Crystal record: RbNa2Au3BiSb (R3m)

This crystal was derived from RbNa2Au3Bi2 (R-3m; itself a constructed crystal) by replacing 50% of the Bi by Sb in an ordered pattern.

The geometry is from PBEsol (VASP, 450 eV cutoff) under symmetry constraints. Values from the hybrid HSE12 (VASP), the machine-learned potential SevenNet-l3i5+D3(BJ) and r2SCAN (VASP) follow a separate relaxation.

Computing times, on virtual CPUs of a shared Intel Xeon server
Method | k-points | One run
PBEsol (VASP) | 6×6×6 | 1.9 min on 1 CPU
r2SCAN (VASP) | 6×6×6 | 3.7 min on 2 CPUs
HSE06 (VASP) | 3×3×3 | 3.3 min on 16 CPUs
HSE12 (VASP) | 3×3×3 | 3.2 min on 16 CPUs
SevenNet-l3i5+D3(BJ) | n/a | under 1 s on 1 CPU
One run is the wall time to compute the 8-atom cell from scratch, at fixed geometry with those k-points, plus any analysis of its bands, orbitals and charges, which differs between methods. Semilocal runs correct the energies, forces and stresses of HSE06 (VASP) and HSE12 (VASP) for a coarse k-mesh, and a single run's time leaves them out.

Spin-orbit coupling is left out of the properties listed below, though the crystal holds Bi and Sb. HSE12 is a refit of the screened hybrid HSE06, with more exact exchange.

Band gap (eV): PBEsol gives 0.00, HSE12 gives 0.82, r2SCAN gives 0.41
Formation energy (eV/atom): PBEsol gives −0.341, SevenNet-l3i5+D3(BJ) gives −0.364, r2SCAN gives −0.447
Volume per atom (Å³): PBEsol gives 26.66, HSE12 gives 28.13, SevenNet-l3i5+D3(BJ) gives 26.69, r2SCAN gives 27.74
Bulk modulus (GPa): PBEsol gives 27, SevenNet-l3i5+D3(BJ) gives 28
Harmonic-mean hole mass (m_e): r2SCAN gives 0.13
Shear modulus (GPa): PBEsol gives 15, SevenNet-l3i5+D3(BJ) gives 11
Debye temperature from elasticity (K): PBEsol gives 149, SevenNet-l3i5+D3(BJ) gives 129

It has no band gap in PBEsol.

At 0 K, PBEsol finds no imaginary vibration at the zone centre.

Trigonal, R3m (No. 160, hexagonal axes), with a = 5.835 Å, c = 21.693 Å
Na 3a (0, 0, 0.4248), 3a (0, 0, 0.5725)
Rb 3a (0, 0, 0.9982)
Au 9b (0.3345, 0.1672, 0.1688)
Sb 3a (0, 0, 0.2654)
Bi 3a (0, 0, 0.7328)